Relaxed point defects in TaAgCu2Te4 (P-42m)

Each is one defect in a periodic cell, named by the atoms that it adds and removes. Nearby atoms may have rearranged, and its site needn't be the most stable one. Unless it was free, the lattice is the bulk crystal's, which may come from another functional.

One interstitial H atom (Ag6Cu12HTa6Te24, charge +1), loosely relaxed in r2SCAN:
49
Lattice="5.9955 -5.9955 6.3606 5.9955 -5.9955 -6.3606 5.9955 11.991 0" pbc="T T T"
Cu 9.01 0.004 -6.327
Te 7.704 -4.292 -5.032
Te 10.481 4.485 -4.914
H 7.3 -4.753 -3.345
Ag 6.013 0.01 -3.178
Ag 12.031 0.03 -3.166
Ag 11.961 5.961 -3.155
Te 10.441 -10.413 -1.51
Te 7.582 -7.553 -1.496
Te 4.431 -4.412 -1.503
Te 10.468 -4.385 -1.489
Te 1.571 -1.548 -1.514
Te 7.591 -1.537 -1.497
Te 13.577 -1.537 -1.471
Te 4.447 1.571 -1.494
Te 10.442 1.577 -1.495
Te 7.564 4.443 -1.495
Cu 11.934 -8.931 -0.007
Ta 6.013 -5.971 -0.01
Cu 9.005 -5.957 -0.038
Ta 12.003 -5.952 0.01
Cu 6.014 -2.982 -0.038
Cu 12.023 -2.963 0.031
Cu 3.05 -0.046 -0.016
Ta 6.027 0.016 -0.003
Cu 9.025 0.011 0.009
Ta 12.007 0.031 0.011
Cu 14.982 0.058 0.009
Cu 6.005 3.008 0
Cu 12.002 3.012 -0.018
Ta 6.019 6.015 0.005
Cu 9.009 5.994 -0.018
Cu 6.045 8.987 -0.002
Te 10.411 -7.51 1.493
Te 7.578 -4.403 1.466
Te 13.575 -4.414 1.512
Te 4.471 -1.568 1.49
Te 10.454 -1.534 1.513
Te 7.579 1.577 1.487
Te 13.565 1.608 1.504
Te 4.476 4.456 1.516
Te 10.454 4.451 1.479
Te 7.604 7.569 1.49
Ag 6.021 -5.968 3.147
Ag 6.008 0.024 3.181
Ag 12.009 0.033 3.194
Te 7.564 -1.54 4.885
Te 10.435 1.579 4.892
Ta 6.014 -5.972 6.297

One interstitial H atom (Ag6Cu12HTa6Te24, charge -1), loosely relaxed in r2SCAN:
49
Lattice="5.9955 -5.9955 6.3606 5.9955 -5.9955 -6.3606 5.9955 11.991 0" pbc="T T T"
Te 7.602 -4.393 -4.783
Te 10.408 4.39 -4.842
Ag 5.997 0.006 -3.173
Ag 12.018 -0.005 -3.168
Ag 11.998 5.98 -3.243
Te 10.441 -4.436 -1.485
Te 7.567 -1.557 -1.485
Te 13.58 -1.552 -1.463
Te 4.444 1.554 -1.464
Te 10.446 1.555 -1.477
Te 16.342 1.607 -1.522
Te 7.57 4.434 -1.483
Te 13.552 4.43 -1.491
Te 10.444 7.534 -1.494
Te 7.625 10.35 -1.512
Cu 11.994 -8.999 -0.008
Ta 6.005 -6.004 0.001
Cu 9.009 -6.011 -0.001
Ta 11.999 -6.006 0.009
Cu 6.012 -3.013 -0.012
Cu 12.015 -3.008 -0.001
Cu 3.006 -0.018 0.038
Ta 6.007 -0.005 0.013
Cu 9.016 -0.016 0.016
Ta 12.005 -0.008 0.018
Cu 15.089 0.006 0.014
Cu 6.023 2.987 0.007
Cu 12.019 2.982 0.015
Cu 3.022 5.988 0.007
Ta 6.011 5.999 0.013
Cu 9.012 5.985 0.017
Cu 6.026 9.074 0.005
Te 10.44 -7.568 1.498
Te 7.571 -4.445 1.489
Te 13.571 -4.443 1.495
Te 4.462 -1.579 1.5
Te 10.448 -1.582 1.506
Te 7.578 1.549 1.505
Te 13.577 1.539 1.503
Te 4.457 4.426 1.503
Te 10.447 4.417 1.497
Te 7.566 7.563 1.491
Ag 6.009 -0.01 3.194
Ag 11.994 0.007 3.195
Ag 11.993 5.989 3.187
Te 7.577 -1.563 4.885
Te 10.454 1.575 4.895
H 7.108 -4.879 5.195
Ta 6.103 -5.894 6.256

One interstitial H atom (Ag6Cu12HTa6Te24, atomic moments summing to 0.7 μB), loosely relaxed in r2SCAN:
49
Lattice="5.9955 -5.9955 6.3606 5.9955 -5.9955 -6.3606 5.9955 11.991 0" pbc="T T T"
Te 7.592 -4.433 -4.784
Te 10.409 4.419 -4.839
Ag 6.004 0.005 -3.182
Ag 12.003 0.008 -3.173
Ag 11.98 5.974 -3.199
Te 7.572 -7.556 -1.489
Te 4.453 -4.439 -1.484
Te 10.444 -4.434 -1.482
Te 7.572 -1.557 -1.491
Te 13.567 -1.564 -1.494
Te 4.451 1.568 -1.491
Te 10.442 1.567 -1.481
Te 16.349 1.574 -1.489
Te 7.583 4.438 -1.49
Te 7.568 10.353 -1.481
Cu 12.027 -9.019 -0.01
Ta 6.019 -5.996 0.007
Cu 9.025 -6.015 0.011
Ta 12.013 -6.002 0
Cu 6.024 -3.006 -0.002
Cu 12.023 -3.012 0
Cu 2.997 0.004 -0.012
Ta 6.009 0.003 -0.001
Cu 9.02 -0.017 0.009
Ta 12.009 -0.001 0.001
Cu 15.022 -0.03 0.022
Cu 6.029 2.99 -0.006
Cu 12.024 2.985 0.006
Cu 3.029 5.978 0.006
Ta 6.021 6 0.002
Cu 9.023 5.979 0.015
Cu 5.981 9.023 0.055
Te 10.461 -7.573 1.492
Te 7.585 -4.441 1.497
Te 13.583 -4.443 1.49
Te 4.452 -1.563 1.481
Te 10.458 -1.575 1.493
Te 7.581 1.555 1.492
Te 13.577 1.551 1.5
Te 4.47 4.426 1.491
Te 10.46 4.422 1.498
Te 7.582 7.557 1.495
Ag 6.003 -5.991 3.195
Ag 6.001 0.004 3.181
Ag 11.998 0.003 3.189
Te 7.578 -1.557 4.866
Te 10.449 1.571 4.885
H 7.082 -4.845 5.256
Ta 6.066 -5.928 6.304
